Relaxed structures: F-43m YPtSb(110) on R-3m Ca2PI(10-14)

4 cells of YPtSb(110) on 3 of Ca2PI(10-14), with [1-10] along [20-2-1]; the film is strained by −2.0% and −4.3% in the plane and +2.9% along its normal. The learned potential PET-MAD placed the film on the substrate, for up to three pairs of terminations. DFT then relaxed up to 6 Å on each side of the interface, with the rest of the substrate held and the rest of the film rigid, and the same atoms of each slab alone.

The interface (36 Ca, 18 I, 18 P, 40 Pt, 40 Sb and 40 Y atoms), relaxed in r2SCAN+rVV10:
192
Lattice="0 8.8878 0 -12.867 0 0 0 0 53.76" pbc="T T F"
I -10.723 3.005 6.83
I -6.434 3.005 6.83
I -2.145 3.005 6.83
Ca -8.578 5.642 6.877
Ca -4.289 5.642 6.877
Ca 0 5.642 6.877
P -10.723 7.388 6.964
P -6.434 7.388 6.964
P -2.144 7.388 6.964
Ca -8.578 0.368 7.187
Ca -4.289 0.368 7.187
Ca 0 0.368 7.187
Ca -10.723 7.644 9.788
Ca -6.434 7.644 9.788
Ca -2.145 7.644 9.788
P -8.578 0.621 10.018
P -4.289 0.621 10.018
P 0 0.621 10.018
I -8.579 5.045 10.048
I -4.29 5.045 10.048
I -0.001 5.045 10.048
Ca -10.722 2.474 10.224
Ca -6.433 2.474 10.224
Ca -2.144 2.474 10.224
Ca -8.578 0.82 12.842
Ca -4.289 0.82 12.842
Ca 0 0.82 12.842
P -10.723 2.679 13.086
P -6.434 2.679 13.086
P -2.144 2.679 13.086
I -10.723 7.122 13.086
I -6.434 7.122 13.086
I -2.144 7.122 13.086
Ca -8.578 4.537 13.33
Ca -4.289 4.537 13.33
Ca 0 4.537 13.33
Ca -10.723 2.89 15.926
Ca -6.434 2.89 15.926
Ca -2.144 2.89 15.926
I -8.578 0.304 16.17
I -4.289 0.304 16.17
I 0 0.304 16.17
P -8.578 4.748 16.17
P -4.289 4.748 16.17
P 0 4.748 16.17
Ca -10.723 6.607 16.414
Ca -6.434 6.607 16.414
Ca -2.144 6.607 16.414
Ca -12.834 4.964 18.91
Ca -8.567 4.957 19.018
Ca -4.294 4.951 18.951
I -2.137 2.191 19.179
I -10.668 2.269 19.209
P -2.161 6.825 19.222
I -6.407 2.286 19.289
P -10.692 6.808 19.302
P -6.402 6.823 19.4
Ca -4.286 8.633 19.514
Ca -12.838 8.603 19.603
Ca -8.57 8.659 19.624
I -12.806 4.222 21.802
I -4.142 4.261 21.94
Ca -2.102 6.705 22.03
I -8.524 4.383 22.227
Ca -10.732 6.914 22.255
P -8.582 0.062 22.48
Ca -1.937 1.96 22.518
Ca -6.366 6.99 22.468
P -0.177 8.577 22.505
Ca -6.339 1.916 22.708
Ca -11.033 1.837 22.984
P -4.034 8.862 22.97
Pt -0.002 6.908 24.4
Y -8.573 0.114 25.246
Y -1.927 8.841 25.227
Sb -5.315 0.101 25.319
Pt -0.558 2.418 25.297
Sb -11.659 4.604 25.269
Y -8.527 4.57 25.387
Sb -5.193 4.591 25.359
Y -1.995 4.782 25.395
Sb -11.613 0.225 25.494
Pt -6.84 2.348 25.549
Pt -6.843 6.784 25.561
Pt -3.623 0.157 27.644
Y -11.873 6.828 27.596
Y -11.812 2.413 27.724
Sb -2.054 2.372 27.662
Pt -10.114 4.624 27.748
Pt -10.11 0.147 27.823
Sb -8.527 2.357 27.757
Y -5.297 2.378 27.774
Pt -3.631 4.588 27.791
Sb -8.538 6.838 27.752
Y -5.312 6.81 27.783
Sb -2.071 6.827 27.792
Sb -11.688 0.159 30.128
Y -8.539 0.158 30.128
Sb -5.254 0.159 30.128
Y -2.105 0.158 30.128
Pt -6.872 2.38 30.127
Pt -0.439 2.38 30.127
Sb -11.688 4.603 30.128
Y -8.539 4.602 30.128
Sb -5.254 4.603 30.128
Y -2.105 4.602 30.128
Pt -6.872 6.824 30.127
Pt -0.439 6.824 30.127
Pt -10.089 0.158 32.515
Pt -3.655 0.158 32.515
Y -11.755 2.38 32.516
Sb -8.471 2.381 32.516
Y -5.322 2.38 32.516
Sb -2.038 2.381 32.516
Pt -10.089 4.602 32.515
Pt -3.655 4.602 32.515
Y -11.755 6.824 32.516
Sb -8.471 6.824 32.516
Y -5.322 6.824 32.516
Sb -2.038 6.824 32.516
Sb -11.688 0.159 34.904
Y -8.539 0.158 34.904
Sb -5.254 0.159 34.904
Y -2.105 0.158 34.904
Pt -6.872 2.38 34.903
Pt -0.439 2.38 34.903
Sb -11.688 4.603 34.904
Y -8.539 4.602 34.904
Sb -5.254 4.603 34.904
Y -2.105 4.602 34.904
Pt -6.872 6.824 34.903
Pt -0.439 6.824 34.903
Pt -10.089 0.158 37.291
Pt -3.655 0.158 37.291
Y -11.755 2.38 37.293
Sb -8.471 2.381 37.292
Y -5.322 2.38 37.293
Sb -2.038 2.381 37.292
Pt -10.089 4.602 37.291
Pt -3.655 4.602 37.291
Y -11.755 6.824 37.293
Sb -8.471 6.824 37.292
Y -5.322 6.824 37.293
Sb -2.038 6.824 37.292
Sb -11.688 0.159 39.681
Y -8.539 0.158 39.681
Sb -5.254 0.159 39.681
Y -2.105 0.158 39.681
Pt -6.872 2.38 39.68
Pt -0.439 2.38 39.68
Sb -11.688 4.603 39.681
Y -8.539 4.602 39.681
Sb -5.254 4.603 39.681
Y -2.105 4.602 39.681
Pt -6.872 6.824 39.68
Pt -0.439 6.824 39.68
Pt -10.089 0.158 42.068
Pt -3.655 0.158 42.068
Y -11.755 2.38 42.069
Sb -8.471 2.381 42.069
Y -5.322 2.38 42.069
Sb -2.038 2.381 42.069
Pt -10.089 4.602 42.068
Pt -3.655 4.602 42.068
Y -11.755 6.824 42.069
Sb -8.471 6.824 42.069
Y -5.322 6.824 42.069
Sb -2.038 6.824 42.069
Sb -11.702 0.158 44.448
Y -8.519 0.16 44.437
Sb -5.268 0.158 44.448
Y -2.085 0.16 44.437
Sb -11.702 4.602 44.448
Y -8.519 4.603 44.437
Sb -5.268 4.602 44.448
Y -2.085 4.603 44.437
Pt -6.839 2.381 44.473
Pt -0.405 2.381 44.473
Pt -6.839 6.825 44.473
Pt -0.405 6.825 44.473
Pt -10.058 0.158 46.645
Pt -3.624 0.158 46.645
Pt -10.058 4.602 46.645
Pt -3.624 4.602 46.645
Y -11.768 2.381 46.866
Y -5.335 2.381 46.866
Y -11.768 6.825 46.866
Y -5.335 6.825 46.866
Sb -8.475 2.379 46.956
Sb -2.041 2.379 46.956
Sb -8.475 6.823 46.956
Sb -2.041 6.823 46.956

The strained slab of F-43m YPtSb(110) alone (40 Pt, 40 Sb and 40 Y atoms), relaxed in r2SCAN+rVV10:
120
Lattice="0 8.8878 0 -12.867 0 0 0 0 35.84" pbc="T T F"
Sb -11.675 0.135 7.017
Sb -5.242 0.135 7.017
Sb -11.675 4.579 7.017
Sb -5.242 4.579 7.017
Y -8.546 0.135 7.181
Y -2.112 0.135 7.181
Y -8.546 4.579 7.181
Y -2.112 4.579 7.181
Pt -6.87 2.357 7.403
Pt -0.436 2.357 7.403
Pt -6.87 6.8 7.403
Pt -0.436 6.801 7.403
Pt -10.037 0.135 9.577
Pt -3.604 0.135 9.577
Y -11.745 2.357 9.558
Sb -8.504 2.357 9.559
Y -5.311 2.357 9.558
Sb -2.07 2.357 9.559
Pt -10.037 4.579 9.577
Pt -3.604 4.579 9.577
Y -11.745 6.801 9.558
Sb -8.504 6.801 9.559
Y -5.311 6.801 9.558
Sb -2.07 6.801 9.559
Sb -11.686 0.135 11.952
Y -8.537 0.135 11.952
Sb -5.253 0.135 11.952
Y -2.104 0.135 11.952
Pt -6.871 2.356 11.95
Pt -0.437 2.356 11.95
Sb -11.686 4.579 11.952
Y -8.537 4.579 11.952
Sb -5.253 4.579 11.952
Y -2.104 4.579 11.952
Pt -6.871 6.8 11.95
Pt -0.437 6.8 11.95
Pt -10.087 0.134 14.339
Pt -3.654 0.134 14.339
Y -11.754 2.357 14.34
Sb -8.47 2.357 14.34
Y -5.32 2.357 14.34
Sb -2.036 2.357 14.34
Pt -10.087 4.578 14.339
Pt -3.654 4.578 14.339
Y -11.754 6.801 14.34
Sb -8.47 6.801 14.34
Y -5.32 6.801 14.34
Sb -2.036 6.801 14.34
Sb -11.686 0.135 16.728
Y -8.537 0.135 16.728
Sb -5.253 0.135 16.728
Y -2.104 0.135 16.728
Pt -6.871 2.356 16.727
Pt -0.437 2.356 16.727
Sb -11.686 4.579 16.728
Y -8.537 4.579 16.728
Sb -5.253 4.579 16.728
Y -2.104 4.579 16.728
Pt -6.871 6.8 16.727
Pt -0.437 6.8 16.727
Pt -10.087 0.134 19.115
Pt -3.654 0.134 19.115
Y -11.754 2.357 19.116
Sb -8.47 2.357 19.116
Y -5.32 2.357 19.116
Sb -2.036 2.357 19.116
Pt -10.087 4.578 19.115
Pt -3.654 4.578 19.115
Y -11.754 6.801 19.116
Sb -8.47 6.801 19.116
Y -5.32 6.801 19.116
Sb -2.036 6.801 19.116
Sb -11.686 0.135 21.505
Y -8.537 0.135 21.505
Sb -5.253 0.135 21.505
Y -2.104 0.135 21.505
Pt -6.871 2.356 21.503
Pt -0.437 2.356 21.503
Sb -11.686 4.579 21.505
Y -8.537 4.579 21.505
Sb -5.253 4.579 21.505
Y -2.104 4.579 21.505
Pt -6.871 6.8 21.503
Pt -0.437 6.8 21.503
Pt -10.087 0.134 23.892
Pt -3.654 0.134 23.892
Y -11.754 2.357 23.893
Sb -8.47 2.357 23.893
Y -5.32 2.357 23.893
Sb -2.036 2.357 23.893
Pt -10.087 4.578 23.892
Pt -3.654 4.578 23.892
Y -11.754 6.801 23.893
Sb -8.47 6.801 23.893
Y -5.32 6.801 23.893
Sb -2.036 6.801 23.893
Sb -11.7 0.135 26.272
Y -8.517 0.136 26.261
Sb -5.267 0.135 26.272
Y -2.084 0.136 26.261
Pt -6.837 2.358 26.297
Pt -0.404 2.358 26.297
Sb -11.7 4.579 26.272
Y -8.517 4.58 26.261
Sb -5.267 4.579 26.272
Y -2.084 4.58 26.261
Pt -6.837 6.801 26.297
Pt -0.404 6.801 26.297
Pt -10.056 0.135 28.469
Pt -3.623 0.135 28.469
Pt -10.056 4.579 28.469
Pt -3.623 4.579 28.469
Y -11.767 2.358 28.69
Y -5.333 2.358 28.69
Y -11.767 6.802 28.69
Y -5.333 6.802 28.69
Sb -8.473 2.356 28.78
Sb -2.04 2.356 28.78
Sb -8.473 6.8 28.78
Sb -2.04 6.8 28.78
